Relaxed structures from a DFT study of As on Ge's site at the 30° Shockley partial in Ge (Fd-3m)

They can include metastable forms and reference structures, such as a clean host or a free molecule. Learned potentials proposed many of the starting structures, and made any amorphous part.

The defect in the perfect supercell (AsGe575, charge -1), relaxed in r2SCAN:
576
Lattice="20.8635 -19.6703 0 20.8635 19.6703 0 0 0 16.0607" pbc="T T T"
Ge 20.864 -17.21 0
Ge 23.182 -16.391 0.002
Ge 16.227 -13.932 0
Ge 23.181 -13.933 0
Ge 18.544 -13.112 0.001
Ge 25.499 -13.114 0.001
Ge 11.591 -10.654 0.001
Ge 18.544 -10.654 0
Ge 25.497 -10.656 -0.001
Ge 13.908 -9.834 0.001
Ge 20.861 -9.834 0.001
Ge 27.816 -9.838 0.002
Ge 13.908 -7.376 0.001
Ge 20.862 -7.376 0
Ge 9.272 -6.556 0.002
Ge 16.226 -6.556 0.001
Ge 23.179 -6.556 0.001
Ge 30.135 -6.546 0.017
Ge 9.272 -4.099 0.001
Ge 16.226 -4.098 0.001
Ge 23.179 -4.098 0
Ge 30.125 -4.091 0
Ge 37.099 -4.089 0.01
Ge 4.637 -3.277 0.002
Ge 11.589 -3.279 0.002
Ge 18.543 -3.278 0.002
Ge 25.495 -3.276 0.001
Ge 32.444 -3.281 0.017
Ge 4.637 -0.82 0.001
Ge 11.59 -0.821 0.001
Ge 18.544 -0.82 0.001
Ge 25.497 -0.818 -0.001
Ge 39.412 -0.815 0.001
Ge 0.002 0.003 0.002
Ge 6.954 -0.001 0.002
Ge 13.907 -0.002 0.002
Ge 20.861 0 0.001
Ge 27.814 0.003 0.001
Ge 34.774 0.003 0.002
Ge 6.953 2.457 0.001
Ge 13.909 2.456 0.002
Ge 20.863 2.458 0.001
Ge 27.817 2.461 0
Ge 34.773 2.462 -0.001
Ge 9.271 3.275 0.002
Ge 16.226 3.276 0.003
Ge 23.18 3.279 0.002
Ge 30.135 3.28 0.001
Ge 37.091 3.28 0.001
Ge 9.27 5.733 0.002
Ge 16.229 5.733 0.003
Ge 23.183 5.737 0.001
Ge 30.136 5.738 0
Ge 11.588 6.546 0.003
Ge 18.546 6.553 0.003
Ge 25.499 6.558 0.002
Ge 32.453 6.558 0.001
Ge 11.585 9.004 0.01
Ge 18.551 9.011 0.004
Ge 25.501 9.015 0.001
Ge 20.867 9.835 0.003
Ge 27.818 9.836 0.002
Ge 13.936 12.275 0.038
Ge 20.868 12.293 0.003
Ge 27.818 12.293 0.002
Ge 23.184 13.115 0.004
Ge 23.184 15.572 0.002
Ge 18.555 16.398 0.003
Ge 19.705 -16.39 2.009
Ge 19.704 -13.932 2.007
Ge 26.657 -13.935 2.008
Ge 15.067 -13.112 2.008
Ge 22.022 -13.112 2.009
Ge 15.068 -10.654 2.008
Ge 22.021 -10.655 2.007
Ge 28.972 -10.66 2.009
Ge 10.431 -9.834 2.009
Ge 17.385 -9.834 2.008
Ge 24.339 -9.835 2.008
Ge 10.431 -7.377 2.009
Ge 17.385 -7.376 2.008
Ge 24.341 -7.377 2.005
Ge 31.29 -7.384 2.016
Ge 12.748 -6.556 2.01
Ge 19.703 -6.556 2.009
Ge 26.66 -6.555 2.006
Ge 33.598 -6.545 2.019
Ge 5.796 -4.099 2.009
Ge 12.749 -4.099 2.009
Ge 19.703 -4.098 2.008
Ge 26.655 -4.098 2.006
Ge 33.619 -4.09 2.016
Ge 8.113 -3.278 2.01
Ge 15.066 -3.279 2.009
Ge 22.02 -3.277 2.009
Ge 28.97 -3.274 2.013
Ge 35.935 -3.271 2.015
Ge 1.161 -0.818 2.009
Ge 8.113 -0.821 2.009
Ge 15.067 -0.821 2.009
Ge 22.021 -0.819 2.008
Ge 28.976 -0.817 2.006
Ge 35.934 -0.813 2.009
Ge 3.478 0.001 2.01
Ge 10.43 -0.002 2.01
Ge 17.384 0 2.01
Ge 24.338 0.001 2.009
Ge 31.295 -0.002 2.006
Ge 38.252 0.004 2.01
Ge 3.477 2.458 2.008
Ge 10.431 2.456 2.009
Ge 17.386 2.457 2.01
Ge 24.34 2.459 2.008
Ge 31.297 2.458 2.005
Ge 38.251 2.462 2.008
Ge 5.794 3.278 2.01
Ge 12.748 3.275 2.01
Ge 19.703 3.278 2.01
Ge 26.657 3.28 2.009
Ge 33.613 3.28 2.008
Ge 12.75 5.732 2.01
Ge 19.706 5.735 2.01
Ge 26.659 5.738 2.008
Ge 33.614 5.738 2.007
Ge 8.111 6.553 2.01
Ge 15.065 6.555 2.009
Ge 22.023 6.556 2.01
Ge 28.976 6.558 2.009
Ge 15.072 9.016 2.012
Ge 22.025 9.014 2.01
Ge 28.977 9.015 2.008
Ge 10.426 9.829 2.015
Ge 17.389 9.833 2.01
Ge 24.341 9.836 2.01
Ge 17.387 12.289 2.013
Ge 24.342 12.293 2.01
Ge 19.705 13.116 2.009
Ge 26.659 13.114 2.01
Ge 19.709 15.574 2.01
Ge 22.025 16.394 2.01
Ge 20.864 -17.21 4.016
Ge 23.181 -16.391 4.017
Ge 16.227 -13.931 4.015
Ge 23.18 -13.933 4.015
Ge 18.544 -13.112 4.016
Ge 25.498 -13.114 4.016
Ge 11.591 -10.654 4.016
Ge 18.544 -10.654 4.015
Ge 25.497 -10.656 4.015
Ge 13.908 -9.834 4.016
Ge 20.862 -9.834 4.016
Ge 27.814 -9.836 4.018
Ge 13.909 -7.376 4.016
Ge 20.863 -7.376 4.014
Ge 27.814 -7.379 4.015
Ge 9.271 -6.556 4.018
Ge 16.226 -6.556 4.016
Ge 23.181 -6.556 4.014
Ge 30.129 -6.554 4.021
Ge 9.273 -4.099 4.016
Ge 16.226 -4.098 4.016
Ge 23.179 -4.098 4.015
Ge 30.134 -4.097 4.016
Ge 37.096 -4.096 4.019
Ge 4.637 -3.278 4.018
Ge 11.59 -3.279 4.018
Ge 18.543 -3.277 4.017
Ge 25.496 -3.277 4.016
Ge 32.449 -3.273 4.021
Ge 4.637 -0.82 4.016
Ge 11.59 -0.821 4.016
Ge 18.544 -0.819 4.016
Ge 25.499 -0.819 4.015
Ge 32.455 -0.816 4.015
Ge 39.411 -0.817 4.016
Ge 0.002 0.003 4.017
Ge 6.954 -0.001 4.017
Ge 13.907 -0.001 4.017
Ge 20.861 0.001 4.017
Ge 27.815 0.003 4.016
Ge 34.772 0.004 4.017
Ge 6.954 2.457 4.016
Ge 13.909 2.456 4.016
Ge 20.863 2.458 4.016
Ge 27.818 2.46 4.015
Ge 34.773 2.462 4.015
Ge 9.271 3.276 4.018
Ge 16.225 3.278 4.017
Ge 23.18 3.279 4.017
Ge 30.135 3.278 4.015
Ge 37.09 3.281 4.016
Ge 9.271 5.733 4.016
Ge 16.228 5.737 4.016
Ge 23.182 5.737 4.016
Ge 30.137 5.737 4.014
Ge 11.588 6.552 4.018
Ge 18.545 6.556 4.017
Ge 25.499 6.558 4.017
Ge 32.453 6.558 4.016
Ge 11.591 9.01 4.019
Ge 18.548 9.013 4.018
Ge 25.5 9.015 4.017
Ge 13.906 9.833 4.018
Ge 20.865 9.835 4.018
Ge 27.817 9.836 4.017
Ge 13.915 12.289 4.015
Ge 20.864 12.292 4.016
Ge 27.818 12.293 4.017
Ge 16.229 13.117 4.019
Ge 23.181 13.115 4.018
Ge 23.183 15.572 4.017
Ge 18.549 16.396 4.018
Ge 19.704 -16.39 6.024
Ge 19.704 -13.932 6.023
Ge 26.657 -13.935 6.023
Ge 15.067 -13.111 6.024
Ge 22.021 -13.113 6.024
Ge 15.068 -10.654 6.023
Ge 22.02 -10.655 6.023
Ge 28.974 -10.658 6.022
Ge 10.431 -9.834 6.024
Ge 17.385 -9.834 6.024
Ge 24.337 -9.835 6.023
Ge 10.432 -7.377 6.024
Ge 17.386 -7.376 6.022
Ge 24.338 -7.377 6.022
Ge 31.294 -7.38 6.021
Ge 12.749 -6.556 6.025
Ge 19.703 -6.555 6.023
Ge 26.654 -6.555 6.023
Ge 33.609 -6.553 6.023
Ge 5.796 -4.099 6.024
Ge 12.749 -4.099 6.024
Ge 19.703 -4.098 6.023
Ge 26.656 -4.098 6.022
Ge 33.616 -4.096 6.021
Ge 8.113 -3.279 6.025
Ge 15.067 -3.278 6.025
Ge 22.02 -3.277 6.024
Ge 28.972 -3.275 6.023
Ge 35.932 -3.273 6.024
Ge 1.16 -0.819 6.024
Ge 8.114 -0.821 6.024
Ge 15.068 -0.821 6.024
Ge 22.022 -0.82 6.023
Ge 28.976 -0.817 6.022
Ge 35.934 -0.816 6.022
Ge 3.477 0.001 6.025
Ge 10.431 -0.001 6.025
Ge 17.384 0.001 6.025
Ge 24.338 0.001 6.023
Ge 31.292 0.004 6.023
Ge 38.251 0.004 6.024
Ge 3.477 2.458 6.023
Ge 10.431 2.456 6.024
Ge 17.386 2.46 6.024
Ge 24.341 2.459 6.023
Ge 31.295 2.461 6.022
Ge 38.25 2.461 6.022
Ge 5.794 3.278 6.024
Ge 12.748 3.276 6.025
Ge 19.703 3.279 6.025
Ge 26.657 3.28 6.024
Ge 33.612 3.282 6.024
Ge 12.75 5.734 6.024
Ge 19.705 5.736 6.024
Ge 26.659 5.737 6.023
Ge 33.614 5.739 6.022
Ge 8.111 6.554 6.024
Ge 15.066 6.555 6.025
Ge 22.022 6.557 6.025
Ge 28.977 6.557 6.024
Ge 15.07 9.013 6.024
Ge 22.024 9.015 6.024
Ge 28.978 9.015 6.023
Ge 10.427 9.833 6.024
Ge 17.387 9.835 6.025
Ge 24.341 9.836 6.026
Ge 17.389 12.292 6.024
Ge 24.34 12.293 6.025
Ge 19.705 13.115 6.025
Ge 26.658 13.114 6.026
Ge 19.707 15.573 6.024
Ge 22.024 16.394 6.025
Ge 20.863 -17.21 8.03
Ge 23.181 -16.391 8.032
Ge 16.227 -13.931 8.03
Ge 23.18 -13.934 8.03
Ge 18.544 -13.111 8.031
Ge 25.497 -13.114 8.031
Ge 11.591 -10.654 8.031
Ge 18.544 -10.654 8.03
Ge 25.496 -10.657 8.029
Ge 13.908 -9.834 8.032
Ge 20.861 -9.834 8.031
Ge 27.813 -9.836 8.029
Ge 13.909 -7.376 8.031
Ge 20.863 -7.376 8.03
Ge 27.814 -7.379 8.028
Ge 9.272 -6.556 8.032
Ge 16.227 -6.556 8.031
Ge 23.18 -6.555 8.031
Ge 30.129 -6.554 8.024
Ge 9.273 -4.099 8.031
Ge 16.226 -4.098 8.031
Ge 23.179 -4.098 8.03
Ge 30.134 -4.096 8.027
Ge 37.095 -4.096 8.028
Ge 4.637 -3.278 8.033
Ge 11.59 -3.279 8.033
Ge 18.543 -3.278 8.032
Ge 25.495 -3.276 8.03
Ge 32.449 -3.272 8.024
Ge 4.636 -0.82 8.031
Ge 11.591 -0.821 8.032
Ge 18.545 -0.82 8.031
Ge 25.498 -0.819 8.03
Ge 32.455 -0.815 8.028
Ge 39.411 -0.817 8.03
Ge 0.001 0.002 8.032
Ge 6.954 0 8.032
Ge 13.908 -0.001 8.032
Ge 20.862 0 8.031
Ge 27.814 0.003 8.03
Ge 34.772 0.005 8.029
Ge 6.953 2.457 8.031
Ge 13.909 2.457 8.031
Ge 20.864 2.458 8.031
Ge 27.817 2.46 8.03
Ge 34.773 2.462 8.03
Ge 9.271 3.276 8.032
Ge 16.225 3.28 8.034
Ge 23.181 3.279 8.032
Ge 30.135 3.28 8.031
Ge 37.09 3.282 8.031
Ge 9.271 5.734 8.03
Ge 16.227 5.739 8.033
Ge 23.183 5.736 8.031
Ge 30.137 5.737 8.03
Ge 11.588 6.553 8.031
Ge 18.545 6.556 8.033
Ge 25.5 6.557 8.032
Ge 32.454 6.558 8.031
Ge 11.59 9.011 8.027
Ge 18.547 9.014 8.031
Ge 25.501 9.015 8.031
Ge 13.906 9.834 8.031
Ge 20.864 9.836 8.033
Ge 27.818 9.835 8.032
Ge 13.914 12.29 8.03
Ge 20.862 12.293 8.033
Ge 27.819 12.293 8.031
Ge 16.228 13.117 8.031
Ge 23.18 13.115 8.034
Ge 23.183 15.572 8.031
Ge 18.548 16.396 8.031
Ge 19.704 -16.389 10.039
Ge 19.704 -13.932 10.038
Ge 26.656 -13.935 10.037
Ge 15.067 -13.112 10.039
Ge 22.021 -13.112 10.039
Ge 15.068 -10.654 10.038
Ge 22.02 -10.655 10.038
Ge 28.971 -10.66 10.035
Ge 10.431 -9.834 10.04
Ge 17.385 -9.834 10.039
Ge 24.338 -9.835 10.038
Ge 10.432 -7.377 10.039
Ge 17.386 -7.376 10.038
Ge 24.34 -7.378 10.038
Ge 31.287 -7.384 10.027
Ge 12.749 -6.556 10.04
Ge 19.703 -6.556 10.039
Ge 26.657 -6.554 10.037
Ge 33.594 -6.543 10.029
Ge 5.796 -4.099 10.039
Ge 12.75 -4.099 10.039
Ge 19.703 -4.098 10.038
Ge 26.654 -4.097 10.036
Ge 33.618 -4.088 10.027
Ge 8.113 -3.278 10.04
Ge 15.067 -3.279 10.04
Ge 22.02 -3.277 10.038
Ge 28.969 -3.273 10.032
Ge 35.935 -3.27 10.034
Ge 1.16 -0.818 10.039
Ge 8.113 -0.821 10.039
Ge 15.068 -0.821 10.039
Ge 22.021 -0.82 10.038
Ge 28.975 -0.816 10.036
Ge 35.934 -0.813 10.035
Ge 3.477 0.001 10.04
Ge 10.431 -0.001 10.04
Ge 17.385 0 10.039
Ge 24.338 0.001 10.038
Ge 31.293 0 10.037
Ge 38.252 0.004 10.038
Ge 3.476 2.458 10.039
Ge 10.43 2.457 10.039
Ge 17.386 2.458 10.039
Ge 24.341 2.459 10.038
Ge 31.297 2.459 10.038
Ge 38.251 2.462 10.037
Ge 5.794 3.277 10.04
Ge 12.748 3.275 10.04
Ge 19.704 3.278 10.04
Ge 26.657 3.28 10.039
Ge 33.613 3.281 10.038
Ge 12.749 5.733 10.037
Ge 19.706 5.735 10.038
Ge 26.66 5.738 10.038
Ge 33.614 5.739 10.038
Ge 8.11 6.553 10.038
Ge 15.065 6.557 10.044
Ge 22.023 6.556 10.04
Ge 28.977 6.558 10.039
Ge 15.069 9.019 10.037
Ge 22.025 9.014 10.038
Ge 28.978 9.015 10.038
Ge 10.425 9.829 10.033
Ge 17.388 9.834 10.042
Ge 24.341 9.835 10.04
Ge 17.384 12.291 10.038
Ge 24.342 12.293 10.039
Ge 19.703 13.116 10.044
Ge 26.659 13.114 10.04
Ge 19.708 15.574 10.037
Ge 22.025 16.394 10.04
Ge 20.864 -17.21 12.046
Ge 23.181 -16.391 12.047
Ge 16.227 -13.931 12.045
Ge 23.18 -13.933 12.046
Ge 18.544 -13.112 12.046
Ge 25.498 -13.114 12.046
Ge 11.591 -10.654 12.046
Ge 18.544 -10.654 12.045
Ge 25.496 -10.656 12.045
Ge 13.908 -9.834 12.047
Ge 20.862 -9.834 12.046
Ge 27.814 -9.838 12.044
Ge 13.909 -7.376 12.046
Ge 20.863 -7.377 12.045
Ge 27.814 -7.381 12.047
Ge 9.272 -6.556 12.047
Ge 16.226 -6.556 12.047
Ge 23.18 -6.556 12.045
Ge 30.131 -6.544 12.026
Ge 9.273 -4.099 12.047
Ge 16.226 -4.098 12.046
Ge 23.179 -4.098 12.045
Ge 30.123 -4.089 12.043
Ge 37.099 -4.088 12.037
Ge 4.637 -3.278 12.048
Ge 11.59 -3.279 12.047
Ge 18.543 -3.278 12.047
Ge 25.495 -3.276 12.045
Ge 32.441 -3.278 12.026
Ge 4.636 -0.82 12.046
Ge 11.59 -0.821 12.047
Ge 18.544 -0.82 12.046
Ge 25.498 -0.818 12.045
Ge 32.458 -0.815 12.047
Ge 39.411 -0.815 12.045
Ge 0.002 0.003 12.048
Ge 6.954 -0.001 12.048
Ge 13.908 -0.002 12.047
Ge 20.862 0 12.046
Ge 27.814 0.003 12.045
Ge 34.774 0.004 12.044
Ge 6.953 2.457 12.046
Ge 13.909 2.456 12.046
Ge 20.864 2.458 12.046
Ge 27.818 2.461 12.045
Ge 34.773 2.463 12.045
Ge 9.27 3.275 12.048
Ge 16.226 3.276 12.048
Ge 23.181 3.279 12.047
Ge 30.135 3.28 12.046
Ge 37.091 3.281 12.046
Ge 9.269 5.733 12.045
Ge 16.23 5.733 12.046
Ge 23.183 5.737 12.046
Ge 30.137 5.738 12.045
Ge 11.588 6.546 12.047
Ge 18.546 6.554 12.048
Ge 25.5 6.557 12.047
Ge 32.454 6.558 12.046
Ge 11.584 9.004 12.037
Ge 18.55 9.012 12.045
Ge 25.501 9.015 12.046
Ge 20.866 9.835 12.048
Ge 27.818 9.836 12.047
Ge 13.932 12.278 12.006
Ge 20.868 12.292 12.046
Ge 27.818 12.294 12.046
Ge 23.184 13.115 12.048
Ge 23.183 15.572 12.046
Ge 18.554 16.398 12.047
Ge 13.901 9.816 12.058
Ge 16.243 13.127 12.059
Ge 31.251 -7.395 14.048
Ge 33.617 -4.05 14.048
Ge 19.704 -16.391 14.055
Ge 19.704 -13.932 14.053
Ge 26.658 -13.933 14.053
Ge 15.067 -13.112 14.054
Ge 22.021 -13.113 14.055
Ge 15.068 -10.654 14.053
Ge 22.021 -10.655 14.053
Ge 28.971 -10.655 14.052
Ge 10.431 -9.834 14.055
Ge 17.385 -9.834 14.054
Ge 24.338 -9.835 14.054
Ge 10.431 -7.377 14.054
Ge 17.386 -7.376 14.053
Ge 24.338 -7.378 14.052
Ge 12.749 -6.556 14.055
Ge 19.703 -6.556 14.054
Ge 26.655 -6.554 14.053
As 33.612 -6.556 14.055
Ge 5.796 -4.098 14.054
Ge 12.749 -4.099 14.054
Ge 19.703 -4.098 14.053
Ge 26.652 -4.097 14.052
Ge 8.113 -3.278 14.055
Ge 15.066 -3.278 14.055
Ge 22.02 -3.277 14.054
Ge 28.967 -3.271 14.054
Ge 35.955 -3.277 14.055
Ge 1.16 -0.818 14.054
Ge 8.113 -0.821 14.054
Ge 15.067 -0.821 14.054
Ge 22.021 -0.82 14.053
Ge 28.974 -0.814 14.052
Ge 35.929 -0.814 14.052
Ge 3.478 0.001 14.055
Ge 10.43 -0.002 14.055
Ge 17.385 0 14.055
Ge 24.338 0.001 14.054
Ge 31.292 0.003 14.053
Ge 38.252 0.001 14.055
Ge 3.477 2.459 14.053
Ge 10.43 2.456 14.054
Ge 17.386 2.457 14.055
Ge 24.34 2.459 14.053
Ge 31.296 2.461 14.052
Ge 38.249 2.46 14.052
Ge 5.795 3.279 14.055
Ge 12.748 3.274 14.055
Ge 19.704 3.277 14.055
Ge 26.657 3.28 14.054
Ge 33.613 3.281 14.054
Ge 12.749 5.732 14.054
Ge 19.707 5.735 14.054
Ge 26.659 5.738 14.054
Ge 33.614 5.739 14.053
Ge 15.068 6.547 14.056
Ge 8.114 6.555 14.055
Ge 22.023 6.556 14.055
Ge 28.976 6.558 14.054
Ge 15.079 9.005 14.055
Ge 22.025 9.014 14.055
Ge 28.977 9.015 14.054
Ge 10.438 9.813 14.055
Ge 17.393 9.83 14.056
Ge 24.342 9.836 14.055
Ge 17.4 12.287 14.055
Ge 24.342 12.293 14.055
Ge 19.714 13.117 14.056
Ge 26.659 13.114 14.056
Ge 19.709 15.574 14.054
Ge 22.026 16.395 14.056
Ge 27.818 -7.381 16.054
Ge 32.459 -0.818 16.054
Ge 13.903 9.813 16.055
Ge 16.246 13.126 16.056
